Relaxed structures from a DFT study of Sn(NMe2)4 adsorbed on bare C54-TiSi2(001)

They can include metastable forms and reference structures, such as a clean host or a free molecule. Learned potentials proposed many of the starting structures, and made any amorphous part.

A slab (8 C, 24 H, 4 N, 64 Si, 1 Sn and 32 Ti atoms), relaxed in vdW-DF2 with the first 48 atoms held:
133
Lattice="12.8861 0 0 -1.8106 12.8293 0 0 0 30.81" pbc="T T F"
Si 5.096 0.261 5.135
Ti 2.303 0.802 5.135
Si 12.396 1.342 5.135
Si 9.702 1.865 5.135
Ti 6.909 2.405 5.135
Si 4.116 2.946 5.135
Si 1.421 3.468 5.135
Ti 11.515 4.009 5.135
Si 8.722 4.55 5.135
Si 6.028 5.072 5.135
Ti 3.235 5.613 5.135
Si 0.442 6.154 5.135
Si 10.634 6.676 5.135
Ti 7.841 7.217 5.135
Si 5.048 7.757 5.135
Si 2.354 8.28 5.135
Ti -0.44 8.82 5.135
Si 9.654 9.361 5.135
Si 6.959 9.883 5.135
Ti 4.166 10.424 5.135
Si 1.373 10.964 5.135
Si -1.321 11.486 5.135
Ti 8.773 12.027 5.135
Si 5.979 12.568 5.135
Ti 0 0 7.319
Si 10.093 0.541 7.319
Si 7.399 1.063 7.319
Ti 4.606 1.604 7.319
Si 1.813 2.144 7.319
Si 12.005 2.666 7.319
Ti 9.212 3.207 7.319
Si 6.419 3.749 7.319
Si 3.725 4.27 7.319
Ti 0.931 4.811 7.319
Si 11.025 5.352 7.319
Si 8.331 5.873 7.319
Ti 5.538 6.415 7.319
Si 2.745 6.956 7.319
Si 0.05 7.478 7.319
Ti 10.144 8.019 7.319
Si 7.35 8.559 7.319
Si 4.656 9.081 7.319
Ti 1.864 9.622 7.319
Si -0.929 10.163 7.319
Si 9.262 10.685 7.319
Ti 6.469 11.226 7.319
Si 3.677 11.766 7.319
Si 0.982 12.288 7.319
Si 11.056 9.082 9.438
Si 2.719 10.719 9.448
Si 3.558 0.533 9.46
Ti 10.983 1.668 9.541
Si 5.645 2.643 9.529
Ti 2.81 3.162 9.508
Si 4.606 5.416 9.492
Si 1.87 5.804 9.509
Si 9.242 6.915 9.536
Si 6.492 7.425 9.5
Ti 3.694 8.05 9.531
Ti 8.305 9.64 9.514
Si 5.622 10.155 9.471
Ti 0.005 11.199 9.51
Si 10.13 11.851 9.46
Si 7.355 12.302 9.547
Ti 6.43 0.015 9.592
Si 1.006 1.079 9.61
Si 8.186 2.175 9.563
Si -0.081 3.68 9.623
Si 10.248 4.305 9.556
Ti 7.392 4.79 9.574
Ti -0.861 6.407 9.564
Si 0.987 8.601 9.583
Si 4.177 10.377 11.408
Si 4.456 1.593 11.517
Si 11.563 8.048 11.547
Ti 10.632 10.481 11.516
Si 11.624 0.19 11.606
Si 9.183 3.292 11.554
Ti 5.007 4.063 11.596
Si 2.267 4.548 11.604
Si 4.177 6.646 11.643
Ti 1.389 7.115 11.636
Si 8.892 8.229 11.599
Ti 6.195 8.822 11.629
Ti 2.155 11.952 11.639
Ti 8.685 0.752 11.695
Si -0.263 4.939 11.745
Si 6.726 6.198 11.688
Si 7.949 11.104 11.683
Si -0.506 12.591 11.702
Si 0.613 9.72 11.75
Ti 0.556 2.336 11.94
Ti 9.824 5.827 11.924
Si 4.561 12.72 12.32
Si 6.735 2.436 12.926
Si 6.174 11 13.269
N 0.818 2.022 13.92
H 1.636 6.86 13.886
H 2.743 2.922 14.03
N 9.803 6.028 14.064
H -0.012 7.574 14.062
H 10.877 7.861 14.331
H 11.857 1.071 14.39
H 8.47 4.38 14.352
H 2.703 1.222 14.532
Sn 11.704 4.437 14.488
C 2.145 2.174 14.552
C 0.779 7.063 14.606
N 6.701 2.498 14.679
H 5.258 4.048 14.726
H 7.751 5.971 14.667
H 0.413 0.113 14.781
C -0.006 1.132 14.763
C 8.664 5.366 14.766
C 10.063 7.305 14.789
H 9.166 7.941 14.767
H 8.184 1.021 14.995
N 0.295 5.869 15.252
H 1.207 7.784 15.318
C 5.794 3.392 15.417
C 7.518 1.662 15.573
H 2.046 2.482 15.601
H 2.242 5.057 15.678
H -0.044 1.496 15.799
H 8.874 5.255 15.84
H 10.322 7.117 15.839
H 5.052 2.817 15.989
H 6.348 4.024 16.123
H 6.886 1.015 16.197
H 8.129 2.287 16.239
C 1.292 5.316 16.178
H 0.909 4.41 16.656
H 1.529 6.037 16.973

A slab (8 C, 24 H, 4 N, 64 Si, 1 Sn and 32 Ti atoms), relaxed in optB88-vdW with the first 48 atoms held:
133
Lattice="12.6778 0 0 -1.7814 12.6219 0 0 0 30.312" pbc="T T F"
Si 5.014 0.257 5.052
Ti 2.265 0.789 5.052
Si 12.195 1.321 5.052
Si 9.545 1.835 5.052
Ti 6.797 2.366 5.052
Si 4.05 2.899 5.052
Si 1.398 3.412 5.052
Ti 11.329 3.945 5.052
Si 8.581 4.476 5.052
Si 5.93 4.99 5.052
Ti 3.183 5.522 5.052
Si 0.434 6.054 5.052
Si 10.462 6.568 5.052
Ti 7.714 7.1 5.052
Si 4.966 7.632 5.052
Si 2.316 8.146 5.052
Ti -0.433 8.677 5.052
Si 9.498 9.21 5.052
Si 6.847 9.723 5.052
Ti 4.099 10.256 5.052
Si 1.351 10.787 5.052
Si -1.299 11.3 5.052
Ti 8.631 11.833 5.052
Si 5.883 12.365 5.052
Ti 0 0 7.201
Si 9.93 0.532 7.201
Si 7.279 1.046 7.201
Ti 4.532 1.578 7.201
Si 1.783 2.11 7.201
Si 11.811 2.623 7.201
Ti 9.063 3.156 7.201
Si 6.315 3.688 7.201
Si 3.665 4.201 7.201
Ti 0.916 4.733 7.201
Si 10.847 5.265 7.201
Si 8.196 5.779 7.201
Ti 5.448 6.311 7.201
Si 2.701 6.843 7.201
Si 0.049 7.357 7.201
Ti 9.98 7.889 7.201
Si 7.231 8.421 7.201
Si 4.581 8.934 7.201
Ti 1.834 9.466 7.201
Si -0.914 9.999 7.201
Si 9.113 10.512 7.201
Ti 6.364 11.045 7.201
Si 3.617 11.576 7.201
Si 0.966 12.089 7.201
Si 3.596 0.513 9.341
Si 4.546 5.252 9.343
Si 1.848 5.784 9.34
Si 10.884 8.971 9.329
Ti 8.147 9.496 9.32
Si 2.771 10.511 9.344
Ti 0.025 11.037 9.346
Ti 4.592 12.589 9.335
Si 0.915 1.063 9.393
Ti 10.8 1.648 9.445
Si 8.087 2.117 9.364
Si 5.527 2.562 9.441
Ti 2.754 3.132 9.386
Si -0.042 3.622 9.448
Si 10.055 4.273 9.382
Ti 7.285 4.706 9.444
Ti -0.878 6.328 9.398
Si 9.037 6.879 9.436
Si 6.397 7.338 9.354
Ti 3.645 7.894 9.378
Si 0.91 8.432 9.366
Si 5.415 10.007 9.364
Si 9.952 11.629 9.356
Si 7.311 12.067 9.362
Si 9.064 3.228 11.385
Si 2.262 4.615 11.429
Si 11.261 7.813 11.398
Si 11.409 0.212 11.458
Ti 8.541 0.684 11.471
Si 3.31 1.683 11.457
Ti 4.953 3.949 11.478
Si -0.312 4.905 11.487
Si 6.731 6.152 11.483
Si 4.159 6.458 11.468
Ti 1.401 7.089 11.511
Ti 5.862 8.661 11.477
Si 3.102 9.315 11.477
Si 0.473 9.624 11.49
Ti 10.464 10.312 11.469
Si 4.99 11.229 11.54
Ti 2.187 11.773 11.488
Si -0.457 12.406 11.469
Si 5.826 0.949 11.619
Si 8.564 8.376 11.575
Si 7.714 10.754 11.556
Ti 0.664 2.345 11.741
Ti 9.579 5.812 11.829
Si 6.984 2.736 12.664
H 0.2 7.184 13.322
H 1.902 6.57 13.641
N 0.725 2.199 13.758
N 9.555 6.202 13.802
H 9.065 1.266 13.956
Sn 11.514 4.227 14.026
H 8.016 4.757 14.026
H 11.78 0.868 14.078
H 2.332 3.556 14.059
C 0.886 6.779 14.107
H 10.941 7.782 14.09
N 7.326 2.388 14.345
C 0.053 1.156 14.539
H 2.673 1.873 14.547
C 1.895 2.66 14.515
C 8.437 5.619 14.549
H 0.686 0.252 14.608
C 10.09 7.311 14.588
C 8.273 1.358 14.726
H 7.637 6.369 14.694
H 9.311 8.083 14.731
N 0.291 5.658 14.756
H 1.062 7.626 14.796
H 7.8 0.367 14.856
H 5.798 3.63 15.066
C 6.438 2.809 15.415
H 8.764 5.272 15.547
H -0.156 1.503 15.566
H 1.621 2.901 15.556
H 10.417 6.97 15.586
H 8.79 1.622 15.664
H 5.78 1.99 15.758
C 0.71 5.527 16.141
H 1.792 5.313 16.241
H 7.013 3.166 16.287
H 0.169 4.701 16.625
H 0.505 6.445 16.723

A slab (64 Si and 32 Ti atoms), relaxed in r2SCAN+rVV10 with the first 48 atoms held:
96
Lattice="12.5473 0 0 -1.763 12.492 0 0 0 23" pbc="T T F"
Si 4.962 0.254 5
Ti 2.242 0.781 5
Si 12.07 1.307 5
Si 9.447 1.816 5
Ti 6.727 2.342 5
Si 4.008 2.869 5
Si 1.384 3.377 5
Ti 11.212 3.904 5
Si 8.493 4.43 5
Si 5.869 4.939 5
Ti 3.15 5.465 5
Si 0.43 5.992 5
Si 10.354 6.5 5
Ti 7.635 7.027 5
Si 4.915 7.553 5
Si 2.292 8.062 5
Ti -0.428 8.588 5
Si 9.4 9.115 5
Si 6.776 9.623 5
Ti 4.057 10.15 5
Si 1.337 10.676 5
Si -1.286 11.184 5
Ti 8.542 11.711 5
Si 5.822 12.238 5
Ti 0 0 7.127
Si 9.828 0.527 7.127
Si 7.204 1.035 7.127
Ti 4.485 1.562 7.127
Si 1.765 2.088 7.127
Si 11.689 2.596 7.127
Ti 8.97 3.123 7.127
Si 6.25 3.65 7.127
Si 3.627 4.158 7.127
Ti 0.907 4.684 7.127
Si 10.735 5.211 7.127
Si 8.112 5.719 7.127
Ti 5.392 6.246 7.127
Si 2.673 6.773 7.127
Si 0.049 7.281 7.127
Ti 9.877 7.808 7.127
Si 7.157 8.334 7.127
Si 4.534 8.842 7.127
Ti 1.815 9.369 7.127
Si -0.905 9.896 7.127
Si 9.019 10.404 7.127
Ti 6.299 10.931 7.127
Si 3.58 11.457 7.127
Si 0.956 11.965 7.127
Ti 7.136 4.712 9.245
Ti 3.605 7.804 9.232
Si 10.796 8.863 9.246
Ti 0.028 10.914 9.221
Si 3.576 0.474 9.253
Si 0.929 0.982 9.288
Ti 10.761 1.587 9.311
Si 8.056 2.152 9.323
Si 5.392 2.607 9.29
Ti 2.692 3.109 9.343
Si -0.024 3.644 9.315
Si 9.909 4.122 9.255
Si 4.462 5.241 9.314
Si 1.852 5.744 9.251
Ti -0.853 6.268 9.326
Si 8.982 6.726 9.257
Si 6.337 7.274 9.263
Si 0.886 8.377 9.287
Ti 8.096 9.364 9.342
Si 5.381 9.873 9.256
Si 2.767 10.349 9.284
Si 9.839 11.506 9.268
Si 7.194 12.013 9.274
Ti 4.513 12.479 9.307
Ti 9.685 5.418 11.34
Si 11.27 0.22 11.373
Ti 8.342 0.793 11.414
Si 5.589 1.32 11.375
Si 3.091 1.504 11.397
Ti 0.553 2.314 11.383
Si 7.89 3.552 11.37
Ti 5.039 3.932 11.441
Si 2.204 4.649 11.369
Si 6.68 6.071 11.363
Ti 1.341 7.088 11.378
Si 8.678 7.828 11.388
Si 11.214 7.79 11.378
Ti 5.941 8.586 11.394
Si 3.234 8.998 11.441
Si 0.386 9.706 11.436
Ti 10.232 10.165 11.361
Si 7.559 10.877 11.38
Si 5.008 11.011 11.361
Ti 2.264 11.598 11.39
Si -0.443 12.08 11.434
Si -0.288 4.768 11.462
Si 4.053 6.617 11.456
Si 6.754 2.424 13.036

A slab (64 Si and 32 Ti atoms), relaxed in vdW-DF2 with the first 48 atoms held:
96
Lattice="12.8861 0 0 -1.8106 12.8293 0 0 0 30.81" pbc="T T F"
Si 5.096 0.261 5.135
Ti 2.303 0.802 5.135
Si 12.396 1.342 5.135
Si 9.702 1.865 5.135
Ti 6.909 2.405 5.135
Si 4.116 2.946 5.135
Si 1.421 3.468 5.135
Ti 11.515 4.009 5.135
Si 8.722 4.55 5.135
Si 6.028 5.072 5.135
Ti 3.235 5.613 5.135
Si 0.442 6.154 5.135
Si 10.634 6.676 5.135
Ti 7.841 7.217 5.135
Si 5.048 7.757 5.135
Si 2.354 8.28 5.135
Ti -0.44 8.82 5.135
Si 9.654 9.361 5.135
Si 6.959 9.883 5.135
Ti 4.166 10.424 5.135
Si 1.373 10.964 5.135
Si -1.321 11.486 5.135
Ti 8.773 12.027 5.135
Si 5.979 12.568 5.135
Ti 0 0 7.319
Si 10.093 0.541 7.319
Si 7.399 1.063 7.319
Ti 4.606 1.604 7.319
Si 1.813 2.144 7.319
Si 12.005 2.666 7.319
Ti 9.212 3.207 7.319
Si 6.419 3.749 7.319
Si 3.725 4.27 7.319
Ti 0.931 4.811 7.319
Si 11.025 5.352 7.319
Si 8.331 5.873 7.319
Ti 5.538 6.415 7.319
Si 2.745 6.956 7.319
Si 0.05 7.478 7.319
Ti 10.144 8.019 7.319
Si 7.35 8.559 7.319
Si 4.656 9.081 7.319
Ti 1.864 9.622 7.319
Si -0.929 10.163 7.319
Si 9.262 10.685 7.319
Ti 6.469 11.226 7.319
Si 3.677 11.766 7.319
Si 0.982 12.288 7.319
Si 4.679 5.305 9.435
Si 10.216 11.719 9.435
Si 3.589 0.607 9.519
Si 0.961 1.022 9.526
Ti 11.068 1.592 9.521
Si 8.309 2.191 9.545
Si 5.603 2.57 9.473
Si 0.118 3.713 9.477
Si 10.032 4.323 9.461
Si 1.775 5.907 9.501
Si 9.128 7.022 9.519
Si 6.499 7.436 9.526
Ti 3.719 8.007 9.521
Si 0.96 8.606 9.545
Si 11.142 8.985 9.473
Si 5.655 10.128 9.477
Si 2.683 10.737 9.462
Si 7.312 12.32 9.502
Ti 2.783 3.231 9.576
Ti 7.35 4.819 9.587
Ti -0.899 6.375 9.583
Ti 8.32 9.646 9.576
Ti 0.001 11.234 9.586
Ti 4.639 12.789 9.583
Si 11.367 3.702 11.377
Si 4.021 10.118 11.377
Si 3.515 6.016 11.468
Si 9.049 12.427 11.468
Ti 8.585 0.773 11.634
Ti 0.7 2.473 11.633
Ti 5.157 3.941 11.562
Ti 9.625 5.67 11.626
Ti 1.238 7.189 11.633
Ti 6.237 8.886 11.633
Ti 10.693 10.355 11.562
Ti 2.277 12.086 11.626
Si 5.873 1.471 11.698
Si 8.165 3.38 11.72
Si 6.193 6.31 11.743
Si 11.41 7.885 11.7
Si 0.815 9.797 11.719
Si -1.16 12.726 11.743
Si 3.399 1.756 11.772
Si 8.937 8.171 11.772
Si 2.686 3.9 12.51
Si -0.768 5.765 12.519
Si 8.222 10.312 12.513
Si 4.768 12.18 12.523
